Relaxed structures: Al0.1875Ga0.8125N/In0.0625Al0.875Ga0.0625N on Al0.1875Ga0.8125N(0001)

Each layer is strained to the substrate's lattice, and an alloy is one quasirandom cell.

Bulk In0.0625Al0.875Ga0.0625N, strained in its (0001) plane (In0.0625Al0.875Ga0.0625N), relaxed in r2SCAN+rVV10:
{"group": "Cm", "cell": {"a": 10.971, "b": 6.334, "c": 10.013, "beta": 90.0}, "sites": [["Al", "2a", 0.1653, 0, 0.6283], ["Al", "2a", 0.1665, 0.5, 0.129], ["Al", "2a", 0.1676, 0, 0.1268], ["Al", "2a", 0.3332, 0, 0.8773], ["Al", "2a", 0.3333, 0, 0.3781], ["Al", "2a", 0.3354, 0.5, 0.3721], ["Al", "4b", 0.0823, 0.247, 0.8816], ["Al", "4b", 0.0827, 0.2471, 0.3717], ["Al", "4b", 0.4164, 0.2484, 0.1278], ["Al", "4b", 0.4176, 0.2508, 0.6269], ["Ga", "2a", 0.3351, 0.5, 0.8809], ["In", "2a", 0.1656, 0.5, 0.6255], ["N", "2a", 0.1629, 0.5, 0.937], ["N", "2a", 0.1662, 0, 0.4359], ["N", "2a", 0.1667, 0.5, 0.413], ["N", "2a", 0.168, 0, 0.9376], ["N", "2a", 0.3331, 0, 0.188], ["N", "2a", 0.3333, 0, 0.6847], ["N", "2a", 0.3347, 0.5, 0.1825], ["N", "2a", 0.3465, 0.5, 0.6869], ["N", "4b", 0.0765, 0.2299, 0.6933], ["N", "4b", 0.0829, 0.2476, 0.1827], ["N", "4b", 0.4173, 0.2503, 0.4348], ["N", "4b", 0.4177, 0.2424, 0.9394]]}

A superlattice of the two layers (26 Al, 20 Ga, 2 In and 48 N atoms), relaxed in r2SCAN:
96
Lattice="6.334 0 0 -3.167 5.4854 0 0 0 30.4584" pbc="T T T"
N 4.75 0.956 0.644
N 0.003 3.608 0.629
N 3.167 3.605 0.621
N 1.587 0.95 0.872
Al -0.017 1.833 1.305
Al 3.187 1.836 1.314
Ga -1.586 4.538 1.309
Ga 1.588 4.567 1.259
N -0.015 1.838 3.19
N 3.183 1.878 3.209
N 1.621 4.551 3.231
N -1.617 4.539 3.261
Ga 1.584 0.923 3.813
Ga 4.75 0.916 3.847
Ga 0.005 3.656 3.855
Al 3.166 3.653 3.851
N 3.163 3.657 5.749
N 1.583 0.918 5.778
N 4.751 0.914 5.799
N 0.003 3.657 5.807
Ga 0.003 1.826 6.427
Ga 3.164 1.833 6.414
Ga -1.59 4.574 6.413
Ga 1.59 4.57 6.427
N 0.001 1.827 8.382
N 3.166 1.829 8.37
N -1.586 4.576 8.376
N 1.586 4.574 8.386
Ga 1.586 0.918 9.02
Ga 4.748 0.92 9.018
Ga -0.002 3.657 9.008
Ga 3.169 3.655 9.01
N 1.586 0.955 10.989
N 4.747 0.957 10.985
N -0.003 3.62 10.967
N 3.17 3.616 10.962
Al 0 1.827 11.562
Al 3.167 1.83 11.574
Ga -1.586 4.573 11.581
Ga 1.586 4.573 11.566
N 0 1.827 13.453
N 3.167 1.869 13.476
N -1.619 4.555 13.541
N 1.619 4.555 13.514
Ga 1.584 0.926 14.129
Ga 4.75 0.916 14.113
Ga 0.008 3.653 14.115
Al 3.159 3.652 14.114
N 3.12 3.638 16.009
N 4.75 0.908 16.076
N 1.581 0.96 16.103
N 0.042 3.64 16.063
Al -0.024 1.841 16.645
Al 3.187 1.847 16.634
Ga -1.592 4.547 16.632
Al 1.588 4.57 16.657
N -0.128 1.904 18.518
N 3.295 1.908 18.511
N -1.587 4.425 18.569
N 1.585 4.571 18.584
In 1.585 0.925 19.194
Al 4.749 0.928 19.164
Al -0.006 3.649 19.176
Al 3.171 3.649 19.182
N 4.749 0.919 21.083
N -0.003 3.652 21.092
N 3.168 3.651 21.095
N 1.583 0.914 21.312
Al -0.02 1.836 21.73
Al 3.185 1.836 21.732
Al -1.584 4.549 21.73
Al 1.582 4.572 21.67
N -0.016 1.834 23.614
N 3.182 1.834 23.616
N -1.584 4.556 23.619
N 1.583 4.573 23.565
Al 1.583 0.917 24.161
Al 4.75 0.905 24.18
Al 0.01 3.659 24.173
Al 3.157 3.66 24.173
N 4.751 0.899 26.065
N 1.584 0.954 26.072
N 0.049 3.644 26.052
N 3.119 3.645 26.052
Al -0.018 1.837 26.635
Al 3.186 1.837 26.633
Ga -1.583 4.553 26.644
Al 1.584 4.573 26.678
N -0.125 1.898 28.513
N 3.294 1.898 28.508
N -1.582 4.429 28.579
N 1.584 4.573 28.599
In 1.586 0.927 29.212
Al 4.751 0.93 29.172
Al -0.003 3.643 29.177
Al 3.172 3.642 29.173

A superlattice of the two layers (25 Al, 21 Ga, 2 In and 48 N atoms), relaxed in r2SCAN:
96
Lattice="6.334 0 0 -3.167 5.4854 0 0 0 30.4584" pbc="T T T"
N -0.014 1.834 0.644
N 1.621 4.549 0.625
N 3.181 1.874 0.662
N -1.617 4.533 0.658
Ga 1.584 0.91 1.249
Ga 4.75 0.905 1.279
Ga 0.005 3.66 1.278
Al 3.165 3.657 1.272
N 1.584 0.912 3.209
N 4.751 0.909 3.227
N 0.003 3.659 3.229
N 3.164 3.659 3.171
Ga 0.003 1.825 3.847
Ga 3.165 1.833 3.836
Ga -1.59 4.57 3.841
Ga 1.591 4.567 3.854
N 0.001 1.826 5.802
N 3.167 1.828 5.792
N -1.586 4.573 5.802
N 1.586 4.572 5.811
Ga 1.586 0.917 6.44
Ga 4.749 0.919 6.44
Ga -0.002 3.655 6.432
Ga 3.169 3.652 6.435
N 1.586 0.954 8.408
N 4.748 0.955 8.408
N -0.002 3.618 8.389
N 3.169 3.614 8.384
Al 0.001 1.825 8.985
Al 3.166 1.828 8.996
Ga -1.586 4.572 8.999
Ga 1.586 4.57 8.988
N 0.003 1.826 10.877
N 3.164 1.868 10.897
N 1.619 4.551 10.936
N -1.618 4.554 10.955
Ga 4.749 0.915 11.526
Ga 0.006 3.654 11.534
Al 3.162 3.652 11.532
Ga 1.584 0.921 11.55
N 3.155 3.659 13.425
N 1.582 0.917 13.521
N 4.748 0.906 13.475
N 0.008 3.66 13.481
Ga -0.022 1.839 14.116
Ga 3.185 1.847 14.107
Ga -1.593 4.545 14.098
Ga 1.589 4.568 14.134
N 3.295 1.906 16.049
N -1.588 4.419 16.044
N -0.13 1.902 16.055
N 1.584 4.57 16.129
In 1.584 0.912 16.696
Al 4.748 0.926 16.69
Al -0.013 3.652 16.688
Al 3.176 3.652 16.694
N 4.748 0.921 18.601
N -0.007 3.657 18.603
N 3.171 3.656 18.607
N 1.583 0.915 18.819
Al -0.019 1.839 19.238
Al 3.183 1.838 19.241
Al -1.584 4.554 19.244
Al 1.582 4.574 19.18
N -0.015 1.836 21.122
N 3.181 1.836 21.124
N -1.584 4.559 21.13
N 1.583 4.575 21.074
Al 1.583 0.919 21.672
Al 4.751 0.907 21.688
Al 0.01 3.661 21.681
Al 3.157 3.662 21.681
N 4.751 0.901 23.574
N 1.584 0.957 23.582
N 0.049 3.646 23.558
N 3.119 3.646 23.557
Al -0.019 1.841 24.143
Al 3.187 1.841 24.141
Ga -1.583 4.552 24.148
Al 1.584 4.574 24.183
N -0.127 1.904 26.02
N 3.297 1.904 26.016
N -1.582 4.426 26.079
N 1.584 4.572 26.101
In 1.586 0.926 26.698
Al 4.751 0.928 26.675
Al -0.003 3.648 26.687
Al 3.173 3.647 26.683
N 4.75 0.916 28.594
N 3.169 3.65 28.593
N 0.001 3.652 28.601
N 1.587 0.912 28.814
Al -0.016 1.835 29.227
Al 3.186 1.839 29.237
Al -1.585 4.546 29.229
Al 1.588 4.568 29.177
